Relaxed point defects in BiSbSe3 (Pnma)

Each is one defect in a periodic cell, named by the atoms that it adds and removes. Nearby atoms may have rearranged, and its site needn't be the most stable one. Unless it was free, the lattice is the bulk crystal's, which may come from another functional.

One interstitial S atom (Bi12SSb12Se36, charge -2), relaxed in r2SCAN+rVV10:
61
Lattice="0 0 11.5805 11.8996 0 0 0 12.1929 0" pbc="T T T"
Sb 8.037 3.058 0.32
Sb 7.724 7.093 0.517
Sb 7.734 11.177 0.514
Se 1.475 7.127 0.603
Se 1.453 11.131 0.603
Se 1.478 3.025 0.756
Se 5.596 2.983 1.126
Se 5.296 7.068 1.452
Se 5.302 11.189 1.457
Bi 0.018 9.133 1.828
Bi 11.856 1.003 1.97
Bi 11.897 5.087 1.961
Se 8.536 1.031 2.182
Se 8.482 5.019 2.194
Se 8.453 9.133 2.241
Se 2.296 0.697 3.552
S 4.126 3.046 3.562
Se 2.326 5.419 3.582
Se 2.355 9.159 3.556
Bi 5.995 1.103 3.876
Bi 5.939 5.04 3.937
Bi 6.056 9.161 3.917
Se 11.332 3.056 4.176
Se 11.083 7.193 4.371
Se 11.079 11.13 4.384
Sb 2.042 3.053 5.056
Se 7.512 3.088 5.137
Se 7.504 7.221 5.189
Se 7.483 11.125 5.186
Sb 1.614 7.236 5.34
Sb 1.607 11.088 5.325
Sb 10.143 1.056 6.343
Sb 10.145 5.115 6.34
Sb 9.95 9.181 6.308
Se 4.447 0.938 6.37
Se 4.446 5.075 6.424
Se 4.373 9.079 6.37
Se 0.633 1.041 7.349
Se 0.639 5.097 7.336
Se 0.472 9.154 7.369
Bi 5.847 2.998 7.691
Bi 5.856 7.133 7.713
Bi 5.815 11.1 7.707
Se 9.436 3.073 8.089
Se 9.359 7.049 8.078
Se 9.344 11.278 8.072
Se 3.442 3.019 9.281
Se 3.431 7.087 9.297
Se 3.402 11.132 9.281
Bi 11.848 3.08 9.636
Bi 11.814 7.151 9.59
Bi 11.804 11.188 9.588
Se 6.622 0.934 9.923
Se 6.645 5.085 9.95
Se 6.577 9.118 10.049
Se 10.425 1.058 10.89
Se 10.426 5.136 10.915
Se 10.315 9.183 10.889
Sb 4.254 1 11.043
Sb 4.271 4.995 11.048
Sb 4.143 9.098 11.023

One interstitial S atom (Bi12SSb12Se36), loosely relaxed in r2SCAN+rVV10:
61
Lattice="0 0 11.5805 11.8996 0 0 0 12.1929 0" pbc="T T T"
Sb 7.798 2.616 0.326
Sb 7.64 10.915 0.418
Sb 7.695 7.044 0.489
Se 1.566 3.125 0.632
Se 1.549 7.221 0.65
Se 1.505 11.274 0.656
Se 5.229 11.02 1.44
Se 5.458 2.974 1.509
Se 5.274 6.976 1.459
Bi 0.133 5.138 1.906
Bi 0.11 9.228 1.945
Bi 0.128 1.128 1.955
Se 8.452 0.65 2.108
S 9.332 3.595 2.109
Se 8.404 9.034 2.215
Se 8.601 5.603 2.706
Se 2.509 1.143 3.545
Se 2.499 9.267 3.536
Se 2.546 5.177 3.564
Bi 6.086 0.931 3.79
Bi 5.99 4.996 3.931
Bi 5.978 9.078 3.877
Se 11.309 7.228 4.299
Se 11.258 11.311 4.281
Se 11.388 3.17 4.392
Se 7.467 2.954 5.107
Se 7.466 11.069 5.111
Se 7.389 7.103 5.206
Sb 1.895 3.177 5.345
Sb 1.815 7.252 5.287
Sb 1.775 11.314 5.279
Sb 10.183 1.195 6.295
Sb 10.183 5.238 6.298
Sb 10.151 9.295 6.294
Se 4.449 0.825 6.361
Se 4.388 8.96 6.424
Se 4.46 4.899 6.453
Se 0.682 1.12 7.315
Se 0.687 5.22 7.299
Se 0.668 9.274 7.267
Bi 5.855 2.865 7.73
Bi 5.795 11.012 7.671
Bi 5.833 6.961 7.795
Se 9.445 3.193 8.034
Se 9.44 7.248 8.039
Se 9.424 11.297 8.025
Se 3.444 2.894 9.276
Se 3.411 6.93 9.314
Se 3.391 11.023 9.298
Bi 11.834 3.203 9.644
Bi 11.8 11.285 9.61
Bi 11.827 7.268 9.653
Se 6.535 0.762 9.955
Se 6.628 4.912 9.974
Se 6.549 8.933 10.027
Se 10.43 1.17 10.917
Se 10.432 5.274 10.942
Sb 4.148 0.784 11.023
Sb 4.239 4.864 11.029
Se 10.386 9.29 10.953
Sb 4.128 8.916 11.066

One interstitial S atom (Bi12SSb12Se36, charge +2), loosely relaxed in r2SCAN+rVV10:
61
Lattice="0 0 11.5805 11.8996 0 0 0 12.1929 0" pbc="T T T"
Sb 7.97 3.025 0.378
Sb 7.747 7.128 0.474
Sb 7.78 11.151 0.498
Se 0.998 2.902 0.711
Se 1.552 11.139 0.731
Se 1.464 7.007 0.756
Se 5.598 3.031 1.365
Se 5.349 7.082 1.516
Se 5.374 11.178 1.51
S 2.829 3.627 1.768
Bi 0.067 9.109 1.893
Bi 11.552 5.174 1.974
Bi 11.826 0.785 2.227
Se 8.561 0.998 2.227
Se 8.532 5.058 2.22
Se 8.523 9.133 2.243
Se 2.401 4.922 3.51
Se 2.407 0.974 3.586
Se 2.45 9.23 3.559
Bi 6.164 1.033 3.828
Bi 6.118 9.146 3.819
Bi 6.101 5.079 3.947
Se 11.188 7.128 4.266
Se 11.186 2.981 4.351
Se 11.22 11.118 4.459
Se 7.505 11.196 5.149
Se 7.507 3.069 5.205
Se 7.505 7.122 5.159
Sb 1.646 7.4 5.345
Sb 1.808 11.21 5.329
Sb 1.699 2.957 5.374
Sb 10.101 0.918 6.311
Sb 10.087 5.127 6.324
Se 4.423 0.942 6.368
Se 4.398 5.063 6.391
Se 4.438 9.085 6.382
Sb 10.043 9.139 6.445
Se 0.688 9.074 7.231
Se 0.621 0.993 7.338
Se 0.634 5.106 7.251
Bi 5.738 3.01 7.716
Bi 5.823 7.086 7.721
Bi 5.815 11.138 7.694
Se 9.391 3.051 8.033
Se 9.457 7.102 8.138
Se 9.466 11.11 8.153
Bi 11.779 3.135 9.334
Se 3.452 7.105 9.34
Se 3.454 11.175 9.346
Se 3.396 3.04 9.388
Bi 0.033 7.16 9.733
Bi 0.047 11.235 9.809
Se 6.658 1 10.023
Se 6.768 5.048 9.961
Se 6.621 9.122 10.069
Se 10.401 5.187 10.871
Se 10.434 9.186 10.948
Se 10.556 1.094 10.951
Sb 4.383 5.066 11.044
Sb 4.272 0.992 11.075
Sb 4.209 9.119 11.071

One interstitial S atom (Bi12SSb12Se36, charge +4), loosely relaxed in r2SCAN+rVV10:
61
Lattice="0 0 11.5805 11.8996 0 0 0 12.1929 0" pbc="T T T"
Sb 7.585 3.331 0.445
Sb 7.7 7.191 0.412
Sb 7.527 11.024 0.354
Se 1.527 3.016 0.603
Se 1.522 11.163 0.585
Se 1.56 7.098 0.652
Se 5.176 3.147 1.438
Se 5.25 7.223 1.441
Se 5.152 11.205 1.439
Bi 0.172 1.011 1.923
Bi 0.215 5.065 2.024
Bi 0.2 9.153 2.003
Se 8.393 5.269 2.175
Se 8.406 9.14 2.178
Se 8.652 12.142 2.843
S 8.584 2.317 2.948
Se 2.555 5.081 3.65
Bi 5.929 5.253 3.608
Se 2.544 9.14 3.64
Se 2.443 1.012 3.703
Bi 5.305 1.103 3.695
Bi 5.965 9.182 3.667
Se 11.33 7.114 4.338
Se 11.4 3.061 4.366
Se 11.409 11.179 4.372
Se 7.385 2.938 4.71
Se 7.425 11.556 4.752
Se 7.494 7.205 4.951
Sb 1.827 7.105 5.362
Sb 1.81 3.096 5.529
Sb 1.822 11.09 5.514
Sb 10.176 1.025 6.308
Se 4.744 4.981 6.337
Sb 10.145 5.099 6.287
Sb 10.15 9.132 6.288
Se 4.649 9.201 6.375
Se 4.563 1.015 6.46
Se 0.638 1.023 7.384
Se 0.614 5.048 7.378
Bi 6.079 7.115 7.448
Se 0.627 9.179 7.376
Bi 5.894 3.009 7.981
Se 9.285 3.052 7.986
Se 9.414 7.126 8.015
Bi 5.864 11.204 7.972
Se 9.279 11.191 7.972
Se 3.435 3.11 9.246
Se 3.49 7.134 9.153
Se 3.416 11.222 9.239
Bi 11.566 3.046 9.743
Bi 11.777 7.133 9.724
Bi 11.568 11.223 9.729
Se 6.536 1.036 10.121
Se 6.585 5.106 10.121
Se 6.542 9.182 10.092
Sb 4.057 5.167 10.948
Sb 4.013 9.091 10.936
Sb 4.07 1.039 11.049
Se 10.331 5.161 11.034
Se 10.325 9.141 11.013
Se 10.171 1.053 11.136

One interstitial S atom (Bi12SSb12Se36, charge -1, atomic moments summing to 0.7 μB), loosely relaxed in r2SCAN+rVV10:
61
Lattice="0 0 11.5805 11.8996 0 0 0 12.1929 0" pbc="T T T"
Sb 7.656 7.174 0.418
Sb 7.613 11.055 0.486
Se 1.587 3.018 0.615
Sb 7.811 2.958 0.584
Se 1.595 7.248 0.563
Se 1.501 11.196 0.653
Se 5.24 7.105 1.424
Se 5.188 11.076 1.445
Se 5.286 2.99 1.551
Bi 0.139 5.071 1.824
Bi 0.035 1.112 1.929
Bi 0.098 9.165 1.878
S 9.997 3.252 1.997
Se 8.327 0.747 2.207
Se 8.287 5.272 2.243
Se 8.409 9.101 2.23
Se 2.488 9.169 3.528
Se 2.506 1.072 3.565
Se 2.582 5.065 3.587
Bi 5.975 0.985 3.827
Bi 5.894 5.044 3.903
Bi 6.032 9.12 3.899
Se 11.276 7.106 4.272
Se 11.266 11.249 4.296
Se 11.484 3.094 4.532
Se 7.432 3.026 5.06
Se 7.425 7.084 5.135
Se 7.435 11.154 5.159
Sb 1.791 7.121 5.257
Sb 1.788 11.186 5.261
Sb 2 3.041 5.415
Sb 10.213 1.1 6.286
Sb 10.206 5.125 6.292
Sb 10.129 9.201 6.281
Se 4.448 0.929 6.438
Se 4.418 9.06 6.441
Se 4.464 5.008 6.493
Se 0.658 9.194 7.225
Se 0.692 1.03 7.368
Se 0.691 5.144 7.355
Bi 5.875 2.956 7.745
Bi 5.819 11.105 7.738
Bi 5.874 7.06 7.771
Se 9.438 3.107 8.043
Se 9.435 7.18 8.03
Se 9.432 11.2 8.024
Se 3.464 3.006 9.286
Se 3.434 7.03 9.275
Se 3.39 11.161 9.302
Bi 11.845 7.226 9.619
Bi 11.798 11.197 9.641
Bi 11.811 3.094 9.651
Se 6.586 0.952 10.035
Se 6.611 5.044 10.016
Se 6.511 9.09 10.003
Se 10.396 1.046 10.929
Se 10.461 5.234 10.931
Sb 4.217 5.03 11.034
Sb 4.079 9.078 11.047
Se 10.351 9.209 10.959
Sb 4.184 0.966 11.054

One interstitial S atom (Bi12SSb12Se36, charge +1, atomic moments summing to 0.7 μB), loosely relaxed in r2SCAN+rVV10:
61
Lattice="0 0 11.5805 11.8996 0 0 0 12.1929 0" pbc="T T T"
Sb 7.718 2.56 0.303
Sb 7.673 7.076 0.491
Sb 7.636 10.906 0.47
Se 1.574 3.13 0.615
Se 1.562 7.244 0.626
Se 1.505 11.281 0.638
Se 5.418 2.954 1.496
Se 5.267 6.976 1.482
Se 5.218 11.007 1.462
Bi 0.172 5.166 1.884
Bi 0.113 9.236 1.933
Bi 0.147 1.135 1.963
S 9.342 3.66 1.973
Se 8.431 0.663 2.128
Se 8.406 9.028 2.241
Se 8.592 5.584 2.726
Se 2.519 1.147 3.545
Se 2.5 9.271 3.538
Se 2.554 5.189 3.566
Bi 6.049 0.924 3.825
Bi 5.961 4.987 3.948
Bi 5.964 9.07 3.868
Se 11.307 7.231 4.289
Se 11.261 11.315 4.271
Se 11.357 3.175 4.362
Se 7.475 2.946 5.088
Se 7.456 11.072 5.103
Se 7.398 7.078 5.171
Sb 1.863 3.182 5.332
Sb 1.809 7.257 5.287
Sb 1.77 11.31 5.278
Sb 10.174 1.188 6.292
Sb 10.186 5.241 6.289
Sb 10.155 9.292 6.278
Se 4.464 0.833 6.399
Se 4.413 8.938 6.439
Se 4.462 4.874 6.475
Se 0.675 1.131 7.306
Se 0.688 5.225 7.294
Se 0.666 9.291 7.261
Bi 5.896 2.868 7.735
Bi 5.828 11 7.657
Bi 5.847 6.944 7.796
Se 9.442 3.198 8.021
Se 9.432 7.255 8.023
Se 9.411 11.304 8.012
Se 3.485 2.882 9.291
Se 3.449 6.916 9.323
Se 3.421 11.011 9.301
Bi 11.824 3.211 9.641
Bi 11.819 7.281 9.628
Bi 11.78 11.305 9.607
Se 6.551 0.735 9.996
Se 6.675 4.883 10.056
Se 6.578 8.917 10.059
Se 10.406 1.192 10.922
Se 10.439 5.293 10.93
Se 10.375 9.304 10.941
Sb 4.129 0.781 11.036
Sb 4.248 4.848 11.065
Sb 4.135 8.921 11.079

One interstitial S atom (Bi12SSb12Se36, charge +3, atomic moments summing to 0.7 μB), relaxed in r2SCAN+rVV10:
61
Lattice="0 0 11.5805 11.8996 0 0 0 12.1929 0" pbc="T T T"
Sb 7.743 3.236 0.477
Sb 7.739 11.235 0.47
Se 1.483 2.926 0.578
Se 1.498 6.953 0.644
Sb 7.799 7.24 0.608
Se 1.494 11.031 0.593
Se 5.298 3.178 1.447
Se 5.26 7.175 1.438
Se 5.291 11.278 1.469
Bi 0.129 0.887 1.897
Bi 0.032 4.944 1.874
Bi 0.082 9.038 1.919
Se 8.468 1.102 2.205
Se 8.419 5.173 2.3
Se 8.349 9.217 2.306
Bi 6.092 1.21 3.543
Se 2.472 0.933 3.584
Se 2.43 4.945 3.553
Se 2.423 9.068 3.599
Bi 5.95 5.193 3.938
Bi 5.876 9.309 4.042
Se 11.038 2.911 4.192
Se 11.134 11.081 4.247
Se 11.195 7.001 4.299
Sb 1.529 2.987 5.146
Se 7.444 3.212 5.087
Se 7.382 7.267 5.134
Se 7.268 11.358 5.147
Sb 1.692 7 5.323
Sb 1.608 11.059 5.298
Sb 9.889 0.825 6.23
Sb 10.073 4.959 6.239
Sb 10.055 8.968 6.243
Se 4.814 1.003 6.453
Se 4.454 5.071 6.494
Se 4.371 9.2 6.519
S 0.222 0.816 7.19
Se 0.602 4.916 7.231
Se 0.574 9.024 7.258
Se 2.886 1.71 7.597
Bi 5.822 7.153 7.684
Bi 6.203 3.227 7.776
Se 9.311 2.944 7.994
Se 9.386 6.978 8.006
Se 9.281 11.01 8.018
Bi 5.944 11.068 7.994
Se 3.536 3.138 9.337
Se 3.426 7.262 9.346
Se 3.458 11.24 9.361
Bi 11.77 7.027 9.6
Bi 11.686 11.109 9.561
Bi 11.705 2.929 9.667
Se 6.64 5.191 10.033
Se 6.637 1.073 10.074
Se 6.591 9.17 10.152
Se 10.317 0.923 10.949
Se 10.344 4.99 10.915
Se 10.367 9.047 10.915
Sb 4.125 9.271 11.081
Sb 4.268 1.039 11.192
Sb 4.285 5.478 11.178

One interstitial S atom (Bi12SSb12Se36, charge +4), relaxed in HSE06:
61
Lattice="0 0 11.5805 11.8996 0 0 0 12.1929 0" pbc="T T T"
Sb 7.506 11.008 0.335
Sb 7.553 3.358 0.413
Sb 7.685 7.194 0.42
Se 1.534 3.04 0.603
Se 1.541 7.103 0.647
Se 1.531 11.155 0.59
Se 5.189 3.13 1.436
Se 5.266 7.214 1.441
Se 5.17 11.217 1.431
Bi 0.249 1.014 1.92
Bi 0.264 5.068 2.04
Bi 0.254 9.153 2.025
Se 8.365 5.259 2.142
Se 8.371 9.143 2.142
Se 8.643 12.18 2.846
S 8.575 2.292 2.938
Bi 5.959 5.24 3.595
Bi 5.993 9.173 3.641
Se 2.445 1.014 3.743
Bi 5.294 1.096 3.715
Se 2.538 5.09 3.684
Se 2.53 9.131 3.677
Se 11.408 3.06 4.382
Se 11.333 7.117 4.36
Se 11.413 11.187 4.383
Se 7.39 2.906 4.684
Se 7.42 11.547 4.724
Se 7.477 7.198 4.933
Sb 1.803 7.098 5.36
Sb 1.784 3.102 5.539
Sb 1.792 11.073 5.523
Sb 10.197 1.037 6.308
Se 4.74 4.982 6.338
Sb 10.182 5.109 6.285
Sb 10.186 9.15 6.285
Se 4.642 9.203 6.379
Se 4.548 1.017 6.479
Se 0.639 1.029 7.354
Se 0.62 5.052 7.354
Bi 6.046 7.117 7.406
Se 0.629 9.182 7.352
Se 9.315 11.203 7.945
Bi 5.84 3.009 7.982
Se 9.318 3.054 7.954
Se 9.43 7.135 7.973
Bi 5.812 11.202 7.971
Se 3.564 7.129 9.204
Se 3.447 3.108 9.288
Se 3.432 11.208 9.287
Bi 11.533 3.057 9.72
Bi 11.701 7.14 9.718
Bi 11.536 11.226 9.711
Se 6.517 1.033 10.121
Se 6.554 5.103 10.148
Se 6.522 9.188 10.123
Sb 4.057 5.15 10.97
Se 10.325 5.155 11.033
Sb 4.027 9.083 10.963
Se 10.32 9.155 11.017
Sb 4.101 1.022 11.064
Se 10.215 1.054 11.125

One interstitial S atom (Bi12SSb12Se36, charge +3, atomic moments summing to 0.7 μB), relaxed in HSE06:
61
Lattice="0 0 11.5805 11.8996 0 0 0 12.1929 0" pbc="T T T"
Sb 7.722 3.224 0.481
Sb 7.724 11.23 0.463
Se 1.466 2.925 0.572
Sb 7.781 7.234 0.603
Se 1.497 11.042 0.597
Se 1.507 6.957 0.652
Se 5.314 3.162 1.43
Se 5.279 7.162 1.407
Se 5.314 11.282 1.446
Bi 0.159 0.894 1.892
Bi 0.077 4.945 1.865
Bi 0.142 9.043 1.919
Se 8.471 1.095 2.166
Se 8.392 5.167 2.27
Se 8.31 9.205 2.279
Bi 6.142 1.199 3.539
Se 2.425 0.952 3.615
Se 2.398 4.931 3.594
Se 2.395 9.079 3.639
Bi 6.004 5.188 3.936
Bi 5.922 9.304 4.048
Se 11.034 2.919 4.199
Se 11.204 7.008 4.299
Se 11.133 11.075 4.257
Sb 1.488 2.993 5.146
Se 7.442 3.192 5.095
Se 7.393 7.262 5.138
Se 7.262 11.363 5.154
Sb 1.655 7.005 5.325
Sb 1.568 11.063 5.303
Sb 9.924 0.829 6.238
Sb 10.09 4.976 6.231
Sb 10.083 8.97 6.233
Se 4.818 1.013 6.479
Se 4.485 5.072 6.503
Se 4.386 9.191 6.523
S 0.233 0.83 7.189
Se 0.582 4.918 7.211
Se 0.559 9.028 7.243
Se 2.894 1.72 7.589
Bi 5.801 7.158 7.694
Bi 6.17 3.233 7.797
Se 9.327 2.958 7.956
Se 9.419 6.984 7.982
Se 9.296 11.009 7.981
Bi 5.9 11.059 8.011
Se 3.574 3.094 9.327
Se 3.465 7.266 9.367
Se 3.477 11.234 9.388
Bi 11.719 7.039 9.608
Bi 11.618 11.121 9.55
Bi 11.628 2.942 9.663
Se 6.632 5.171 10.047
Se 6.636 1.057 10.101
Se 6.58 9.177 10.167
Se 10.299 0.929 10.946
Se 10.335 5.014 10.927
Se 10.365 9.051 10.918
Sb 4.142 9.262 11.078
Sb 4.295 1.018 11.193
Sb 4.311 5.482 11.171

One interstitial S atom (Bi12SSb12Se36, charge +2), relaxed in HSE06:
61
Lattice="0 0 11.5805 11.8996 0 0 0 12.1929 0" pbc="T T T"
Sb 7.941 3.032 0.381
Sb 7.732 7.145 0.452
Sb 7.757 11.162 0.48
Se 1.53 11.136 0.741
Se 1.015 2.915 0.76
Se 1.437 7.015 0.768
Se 5.595 3.039 1.362
Se 5.381 7.084 1.495
Se 5.391 11.182 1.49
S 2.82 3.63 1.785
Bi 0.086 9.111 1.893
Bi 11.565 5.189 1.983
Bi 11.858 0.781 2.236
Se 8.541 1 2.182
Se 8.509 5.067 2.174
Se 8.496 9.139 2.197
Se 2.339 4.882 3.515
Se 2.39 0.965 3.606
Se 2.41 9.242 3.587
Bi 6.226 1.031 3.82
Bi 6.178 9.153 3.813
Bi 6.171 5.087 3.945
Se 11.19 7.115 4.271
Se 11.187 2.965 4.371
Se 11.227 11.125 4.471
Se 7.513 3.063 5.204
Se 7.508 7.137 5.17
Se 7.502 11.194 5.159
Sb 1.617 7.407 5.344
Sb 1.784 11.21 5.326
Sb 1.674 2.937 5.374
Sb 10.122 0.918 6.301
Sb 10.109 5.129 6.327
Se 4.428 0.95 6.364
Se 4.424 5.054 6.377
Se 4.438 9.09 6.377
Sb 10.056 9.136 6.429
Se 0.625 5.094 7.235
Se 0.671 9.059 7.192
Se 0.601 1 7.323
Bi 5.704 3.008 7.725
Bi 5.766 7.082 7.725
Bi 5.753 11.141 7.705
Se 9.4 3.058 7.999
Se 9.491 7.101 8.113
Se 9.514 11.092 8.117
Bi 11.751 3.133 9.335
Se 3.441 3.039 9.413
Se 3.478 7.106 9.38
Se 3.481 11.173 9.398
Bi 11.884 7.152 9.739
Bi 0.008 11.243 9.826
Se 6.651 0.997 10.041
Se 6.767 5.055 9.972
Se 6.611 9.127 10.082
Se 10.408 5.167 10.878
Se 10.437 9.183 10.945
Se 10.56 1.102 10.954
Sb 4.422 5.063 11.045
Sb 4.306 0.994 11.081
Sb 4.24 9.113 11.08

One interstitial S atom (Bi12SSb12Se36, charge +1, atomic moments summing to 0.7 μB), relaxed in HSE06:
61
Lattice="0 0 11.5805 11.8996 0 0 0 12.1929 0" pbc="T T T"
Sb 7.683 2.544 0.322
Sb 7.657 7.118 0.447
Sb 7.634 10.917 0.469
Se 1.564 3.119 0.61
Se 1.565 7.231 0.633
Se 1.507 11.271 0.638
Se 5.24 11.002 1.431
Se 5.436 2.954 1.5
Se 5.293 6.985 1.46
S 9.307 3.696 1.923
Bi 0.217 5.159 1.883
Bi 0.175 9.232 1.94
Bi 0.201 1.12 1.969
Se 8.4 0.674 2.119
Se 8.375 9.03 2.214
Se 8.573 5.582 2.661
Se 2.495 1.139 3.584
Se 2.518 5.182 3.597
Se 2.484 9.263 3.577
Bi 6.08 0.925 3.824
Bi 6.01 9.069 3.866
Bi 6.015 5.001 3.965
Se 11.305 7.225 4.3
Se 11.279 11.313 4.287
Se 11.334 3.168 4.358
Se 7.466 2.948 5.086
Se 7.445 11.078 5.103
Se 7.398 7.092 5.174
Sb 1.813 3.176 5.32
Sb 1.774 7.244 5.286
Sb 1.747 11.295 5.287
Sb 10.201 1.196 6.284
Sb 10.206 5.245 6.281
Sb 10.178 9.295 6.275
Se 4.471 0.85 6.402
Se 4.427 8.948 6.448
Se 4.46 4.882 6.462
Se 0.658 9.29 7.242
Se 0.664 1.13 7.289
Se 0.675 5.213 7.273
Bi 5.787 11.01 7.655
Bi 5.836 2.882 7.75
Bi 5.799 6.939 7.801
Se 9.464 3.198 7.988
Se 9.473 7.255 7.989
Se 9.431 11.301 7.973
Se 3.51 2.883 9.335
Se 3.47 11.021 9.344
Se 3.482 6.903 9.373
Bi 11.768 3.207 9.625
Bi 11.792 7.275 9.618
Bi 11.72 11.311 9.598
Se 6.538 0.764 10.033
Se 6.678 4.87 10.094
Se 6.548 8.925 10.069
Se 10.406 1.193 10.925
Se 10.459 5.29 10.919
Se 10.396 9.285 10.94
Sb 4.146 0.772 11.054
Sb 4.284 4.83 11.082
Sb 4.155 8.908 11.1

One interstitial S atom (Bi12SSb12Se36), relaxed in HSE06:
61
Lattice="0 0 11.5805 11.8996 0 0 0 12.1929 0" pbc="T T T"
Sb 7.787 2.62 0.337
Sb 7.63 10.924 0.42
Sb 7.686 7.073 0.468
Se 1.558 3.113 0.632
Se 1.544 7.207 0.661
Se 1.51 11.256 0.662
Se 5.3 6.981 1.439
Se 5.247 11.021 1.412
Se 5.493 2.992 1.498
Bi 0.171 5.125 1.905
Bi 0.179 1.11 1.958
Bi 0.157 9.218 1.95
Se 8.43 0.667 2.089
S 9.301 3.635 2.08
Se 8.38 9.034 2.19
Se 8.596 5.615 2.663
Se 2.484 1.13 3.582
Se 2.507 5.167 3.596
Se 2.471 9.251 3.573
Bi 6.121 0.943 3.781
Bi 6.054 5.016 3.942
Bi 6.026 9.085 3.885
Se 11.309 7.217 4.315
Se 11.276 11.304 4.298
Se 11.37 3.157 4.388
Se 7.461 2.96 5.106
Se 7.453 11.088 5.112
Se 7.387 7.125 5.222
Sb 1.85 3.165 5.335
Sb 1.783 7.234 5.291
Sb 1.754 11.293 5.285
Sb 10.214 1.195 6.291
Sb 10.211 5.238 6.291
Sb 10.177 9.292 6.29
Se 4.452 0.847 6.362
Se 4.455 4.906 6.438
Se 4.391 8.976 6.42
Se 0.677 1.115 7.299
Se 0.682 5.207 7.283
Se 0.663 9.27 7.25
Bi 5.74 11.029 7.679
Bi 5.79 2.881 7.751
Bi 5.77 6.96 7.796
Se 9.476 3.188 8.001
Se 9.478 7.242 8.004
Se 9.451 11.292 7.99
Se 3.459 2.9 9.318
Se 3.419 11.023 9.339
Se 3.426 6.924 9.358
Bi 11.788 3.195 9.631
Bi 11.795 7.259 9.64
Bi 11.757 11.286 9.598
Se 6.52 0.768 9.98
Se 6.61 4.919 9.989
Se 6.518 8.939 10.04
Se 10.442 1.165 10.913
Se 10.45 5.262 10.93
Se 10.405 9.278 10.944
Sb 4.167 0.776 11.026
Sb 4.265 4.858 11.04
Sb 4.149 8.905 11.087

One interstitial S atom (Bi12SSb12Se36, charge -1, atomic moments summing to 0.7 μB), relaxed in HSE06:
61
Lattice="0 0 11.5805 11.8996 0 0 0 12.1929 0" pbc="T T T"
Sb 7.643 7.181 0.398
Sb 7.596 11.053 0.474
Se 1.574 3.027 0.613
Sb 7.819 2.954 0.574
Se 1.582 7.236 0.58
Se 1.491 11.21 0.663
Se 5.262 7.106 1.398
Se 5.201 11.068 1.421
Se 5.346 2.988 1.539
Bi 0.143 5.055 1.825
Bi 0.077 1.123 1.928
Bi 0.147 9.166 1.882
S 9.963 3.254 1.997
Se 8.318 0.744 2.168
Se 8.281 5.27 2.19
Se 8.373 9.099 2.189
Se 2.474 1.078 3.599
Se 2.539 5.058 3.619
Se 2.461 9.169 3.563
Bi 6.026 0.982 3.818
Bi 5.963 5.04 3.9
Bi 6.078 9.118 3.897
Se 11.287 7.103 4.297
Se 11.277 11.26 4.317
Se 11.471 3.095 4.533
Se 7.427 3.019 5.062
Se 7.425 7.088 5.138
Se 7.428 11.151 5.157
Sb 1.772 7.111 5.255
Sb 1.762 11.181 5.266
Sb 1.967 3.041 5.406
Sb 10.253 1.12 6.287
Sb 10.244 5.136 6.296
Sb 10.155 9.215 6.291
Se 4.445 0.938 6.435
Se 4.422 9.058 6.442
Se 4.463 4.995 6.471
Se 0.65 9.198 7.218
Se 0.693 5.152 7.345
Se 0.693 1.035 7.358
Bi 5.758 11.11 7.746
Bi 5.81 2.956 7.767
Bi 5.81 7.045 7.771
Se 9.463 3.113 8.015
Se 9.467 7.184 7.999
Se 9.456 11.209 7.992
Se 3.479 3 9.327
Se 3.451 7.013 9.322
Se 3.414 11.167 9.342
Bi 11.769 3.105 9.629
Bi 11.805 7.221 9.617
Bi 11.752 11.214 9.63
Se 6.597 5.041 10.032
Se 6.477 9.079 10.009
Se 6.572 0.951 10.056
Se 10.409 1.069 10.931
Se 10.464 5.222 10.932
Sb 4.243 5.016 11.048
Se 10.372 9.212 10.956
Sb 4.208 0.952 11.065
Sb 4.104 9.064 11.061

One interstitial S atom (Bi12SSb12Se36, charge -2), relaxed in HSE06:
61
Lattice="0 0 11.5805 11.8996 0 0 0 12.1929 0" pbc="T T T"
Sb 8 3.068 0.324
Sb 7.707 7.098 0.505
Sb 7.718 11.191 0.506
Se 1.464 7.122 0.607
Se 1.445 11.13 0.609
Se 1.456 3.023 0.757
Se 5.58 2.987 1.134
Se 5.317 7.06 1.431
Se 5.321 11.202 1.433
Bi 0.056 9.128 1.823
Bi 0.002 1.003 1.975
Bi 0.037 5.078 1.969
Se 8.491 1.048 2.141
Se 8.44 5.016 2.153
Se 8.424 9.137 2.199
Se 2.297 0.698 3.578
S 4.119 3.043 3.603
Se 2.322 5.409 3.607
Se 2.323 9.158 3.578
Bi 6.006 1.12 3.888
Bi 5.949 5.019 3.945
Bi 6.117 9.163 3.928
Se 11.39 3.05 4.186
Se 11.091 7.201 4.395
Se 11.087 11.118 4.404
Sb 2.046 3.045 5.058
Se 7.494 3.086 5.143
Se 7.489 7.208 5.192
Se 7.476 11.139 5.189
Sb 1.596 7.233 5.332
Sb 1.591 11.08 5.32
Sb 10.166 1.061 6.346
Sb 10.165 5.124 6.338
Sb 9.982 9.189 6.304
Se 4.455 0.945 6.374
Se 4.454 5.07 6.42
Se 4.387 9.083 6.369
Se 0.627 1.041 7.329
Se 0.631 5.099 7.312
Se 0.447 9.155 7.361
Bi 5.793 2.997 7.713
Bi 5.807 7.13 7.719
Bi 5.771 11.101 7.713
Se 9.379 7.041 8.044
Se 9.366 11.294 8.041
Se 9.457 3.073 8.059
Se 3.468 3.022 9.313
Se 3.457 7.086 9.331
Se 3.434 11.128 9.323
Bi 11.8 3.081 9.612
Bi 11.762 7.143 9.58
Bi 11.758 11.198 9.581
Se 6.622 0.933 9.928
Se 6.643 5.087 9.956
Se 6.568 9.12 10.06
Se 10.427 1.064 10.891
Se 10.431 5.123 10.91
Se 10.326 9.18 10.879
Sb 4.297 0.994 11.042
Sb 4.172 9.089 11.02
Sb 4.311 4.992 11.051
